Relaxed structures: Fm-3m GeTe(111) on P63/mmc MoTe2(0001)

6 cells of GeTe(111) on 8 of MoTe2(0001), with [1-21] along [11-20]; the film is strained by −2.6% and −2.6% in the plane and +2.5% along its normal. The learned potential PET-MAD placed the film on the substrate, for up to three pairs of terminations. DFT then relaxed up to 6 Å on each side of the interface, with the rest of the substrate held and the rest of the film rigid, and the same atoms of each slab alone.

The interface (42 Ge, 32 Mo and 106 Te atoms), relaxed in r2SCAN+rVV10:
180
Lattice="7.0916 0 0 0 12.2831 0 0 0 64.8" pbc="T T F"
Te 1.768 1.024 6.525
Te 5.314 1.024 6.525
Te 3.541 4.094 6.525
Te 7.087 4.094 6.525
Te 1.768 7.165 6.525
Te 5.314 7.165 6.525
Te 3.541 10.236 6.525
Te 7.087 10.236 6.525
Mo 3.539 2.048 8.314
Mo 7.085 2.048 8.314
Mo 1.766 5.119 8.314
Mo 5.312 5.119 8.314
Mo 3.539 8.19 8.314
Mo 7.085 8.19 8.314
Mo 1.766 11.26 8.314
Mo 5.312 11.26 8.314
Te 1.767 1.024 10.108
Te 5.313 1.024 10.108
Te 3.54 4.094 10.108
Te 7.086 4.094 10.108
Te 1.767 7.165 10.108
Te 5.313 7.165 10.108
Te 3.54 10.236 10.108
Te 7.086 10.236 10.108
Te 0 2.047 13.586
Te 3.546 2.047 13.586
Te 1.773 5.118 13.586
Te 5.319 5.118 13.586
Te 0 8.189 13.586
Te 3.546 8.189 13.586
Te 1.773 11.259 13.586
Te 5.319 11.259 13.586
Mo 1.773 1.024 15.381
Mo 5.319 1.024 15.381
Mo 0 4.094 15.381
Mo 3.546 4.094 15.381
Mo 1.773 7.165 15.381
Mo 5.319 7.165 15.381
Mo 0 10.236 15.381
Mo 3.546 10.236 15.381
Te 0 2.047 17.177
Te 3.546 2.047 17.177
Te 1.773 5.118 17.177
Te 5.319 5.118 17.177
Te 0 8.189 17.177
Te 3.546 8.189 17.177
Te 1.773 11.259 17.177
Te 5.319 11.259 17.177
Te 1.773 1.024 20.706
Te 5.319 1.024 20.706
Te 0 4.094 20.706
Te 3.546 4.094 20.706
Te 1.773 7.165 20.706
Te 5.319 7.165 20.706
Te 0 10.236 20.706
Te 3.546 10.236 20.706
Mo 0 2.047 22.501
Mo 3.546 2.047 22.501
Mo 1.773 5.118 22.501
Mo 5.319 5.118 22.501
Mo 0 8.189 22.501
Mo 3.546 8.189 22.501
Mo 1.773 11.259 22.501
Mo 5.319 11.259 22.501
Te 1.773 1.024 24.296
Te 5.319 1.024 24.296
Te 0 4.094 24.296
Te 3.546 4.094 24.296
Te 1.773 7.165 24.296
Te 5.319 7.165 24.296
Te 0 10.236 24.296
Te 3.546 10.236 24.296
Te 0.001 2.062 27.756
Te 3.57 2.068 27.773
Te 1.767 5.139 27.808
Te 5.313 5.156 27.779
Te 0.006 8.198 27.823
Te 3.547 8.2 27.832
Te 5.32 11.238 27.791
Te 1.768 11.268 27.819
Mo 5.343 1.008 29.555
Mo 1.778 1.08 29.56
Mo 3.57 4.114 29.577
Mo 7.054 4.095 29.566
Mo 1.77 7.179 29.623
Mo 5.331 7.169 29.615
Mo 7.075 10.242 29.616
Mo 3.553 10.258 29.615
Te 3.589 2.056 31.337
Te 1.754 5.085 31.35
Te 7.086 2.058 31.361
Te 5.318 5.121 31.407
Te 0.005 8.199 31.431
Te 3.553 8.202 31.407
Te 1.762 11.329 31.358
Te 5.317 11.283 31.414
Ge 2.136 2.061 34.234
Ge 2.3 6.254 34.266
Ge 2.309 10.167 34.274
Te 3.53 0.028 35.483
Te 3.524 4.105 35.452
Te 6.978 6.157 35.518
Te 6.984 10.261 35.509
Te 6.884 2.07 35.626
Te 3.62 8.209 35.722
Ge 1.025 0.022 37.109
Ge 1.025 4.117 37.109
Ge 1.035 8.209 37.104
Ge 4.612 2.066 37.61
Ge 4.599 6.169 37.603
Ge 4.592 10.251 37.598
Te 5.855 0.036 39.099
Te 5.86 4.102 39.096
Te 5.846 8.208 39.091
Te 2.267 2.068 39.164
Te 2.272 6.161 39.159
Te 2.272 10.26 39.16
Ge 3.442 0.021 40.867
Ge 6.988 2.068 40.867
Ge 3.442 4.115 40.867
Ge 6.988 6.163 40.867
Ge 3.442 8.21 40.867
Ge 6.988 10.257 40.867
Te 1.078 0.021 42.626
Te 4.624 2.068 42.626
Te 1.078 4.115 42.626
Te 4.624 6.163 42.626
Te 1.078 8.21 42.626
Te 4.624 10.257 42.626
Ge 5.806 0.021 44.385
Ge 2.26 2.068 44.385
Ge 5.806 4.115 44.385
Ge 2.26 6.163 44.385
Ge 5.806 8.21 44.385
Ge 2.26 10.257 44.385
Te 3.442 0.021 46.145
Te 6.988 2.068 46.145
Te 3.442 4.115 46.145
Te 6.988 6.163 46.145
Te 3.442 8.21 46.145
Te 6.988 10.257 46.145
Ge 1.078 0.021 47.904
Ge 4.624 2.068 47.904
Ge 1.078 4.115 47.904
Ge 4.624 6.163 47.904
Ge 1.078 8.21 47.904
Ge 4.624 10.257 47.904
Te 5.806 0.021 49.663
Te 2.26 2.068 49.663
Te 5.806 4.115 49.663
Te 2.26 6.163 49.663
Te 5.806 8.21 49.663
Te 2.26 10.257 49.663
Ge 3.442 0.021 51.422
Ge 6.988 2.068 51.422
Ge 3.442 4.115 51.422
Ge 6.988 6.163 51.422
Ge 3.442 8.21 51.422
Ge 6.988 10.257 51.422
Te 4.587 2.071 53.141
Te 4.587 6.166 53.141
Te 4.587 10.26 53.141
Te 1.048 0.022 53.245
Te 1.048 4.116 53.245
Te 1.048 8.211 53.245
Ge 2.328 2.064 54.742
Ge 2.328 6.159 54.742
Ge 2.328 10.253 54.742
Ge 5.834 0.03 55.224
Ge 5.834 4.125 55.224
Ge 5.834 8.219 55.224
Te 3.372 0.03 56.839
Te 6.951 2.072 56.778
Te 3.372 4.125 56.839
Te 6.951 6.167 56.778
Te 3.372 8.219 56.839
Te 6.951 10.261 56.778
Ge 4.617 2.075 58.23
Ge 4.617 6.17 58.23
Ge 4.617 10.264 58.23

The strained slab of Fm-3m GeTe(111) alone (42 Ge and 42 Te atoms), relaxed in r2SCAN+rVV10:
84
Lattice="7.0916 0 0 0 12.2831 0 0 0 38.4" pbc="T T F"
Ge 2.257 2.071 7.259
Ge 2.257 6.163 7.259
Ge 2.258 10.259 7.26
Te 3.533 0.024 8.603
Te 6.973 2.071 8.61
Te 3.533 4.117 8.603
Te 6.974 6.162 8.611
Te 3.532 8.211 8.603
Te 6.975 10.259 8.612
Ge 1.032 0.025 10.16
Ge 1.033 4.116 10.161
Ge 1.032 8.21 10.161
Ge 4.608 2.07 10.648
Ge 4.607 6.163 10.648
Ge 4.607 10.258 10.647
Te 5.855 0.022 12.13
Te 5.856 4.117 12.13
Te 5.855 8.211 12.13
Te 2.273 2.07 12.213
Te 2.272 6.164 12.212
Te 2.272 10.258 12.212
Ge 3.442 0.022 13.917
Ge 6.988 2.069 13.917
Ge 3.442 4.116 13.917
Ge 6.988 6.164 13.917
Ge 3.442 8.211 13.917
Ge 6.988 10.258 13.917
Te 1.078 0.022 15.676
Te 4.624 2.069 15.676
Te 1.078 4.116 15.676
Te 4.624 6.164 15.676
Te 1.078 8.211 15.676
Te 4.624 10.258 15.676
Ge 5.806 0.022 17.435
Ge 2.26 2.069 17.435
Ge 5.806 4.116 17.435
Ge 2.26 6.164 17.435
Ge 5.806 8.211 17.435
Ge 2.26 10.258 17.435
Te 3.442 0.022 19.194
Te 6.988 2.069 19.194
Te 3.442 4.116 19.194
Te 6.988 6.164 19.194
Te 3.442 8.211 19.194
Te 6.988 10.258 19.194
Ge 1.078 0.022 20.953
Ge 4.624 2.069 20.953
Ge 1.078 4.116 20.953
Ge 4.624 6.164 20.953
Ge 1.078 8.211 20.953
Ge 4.624 10.258 20.953
Te 5.806 0.022 22.712
Te 2.26 2.069 22.712
Te 5.806 4.116 22.712
Te 2.26 6.164 22.712
Te 5.806 8.211 22.712
Te 2.26 10.258 22.712
Ge 3.442 0.022 24.472
Ge 6.988 2.069 24.472
Ge 3.442 4.116 24.472
Ge 6.988 6.164 24.472
Ge 3.442 8.211 24.472
Ge 6.988 10.258 24.472
Te 4.587 2.072 26.19
Te 4.587 6.167 26.19
Te 4.587 10.261 26.19
Te 1.047 0.023 26.295
Te 1.047 4.117 26.295
Te 1.047 8.212 26.295
Ge 2.328 2.065 27.792
Ge 2.328 6.16 27.792
Ge 2.328 10.254 27.792
Ge 5.834 0.031 28.273
Ge 5.834 4.125 28.273
Ge 5.834 8.22 28.273
Te 6.95 2.073 29.828
Te 6.95 6.168 29.828
Te 6.95 10.262 29.828
Te 3.372 0.031 29.888
Te 3.372 4.125 29.888
Te 3.372 8.22 29.888
Ge 4.617 2.076 31.279
Ge 4.617 6.17 31.279
Ge 4.617 10.265 31.279
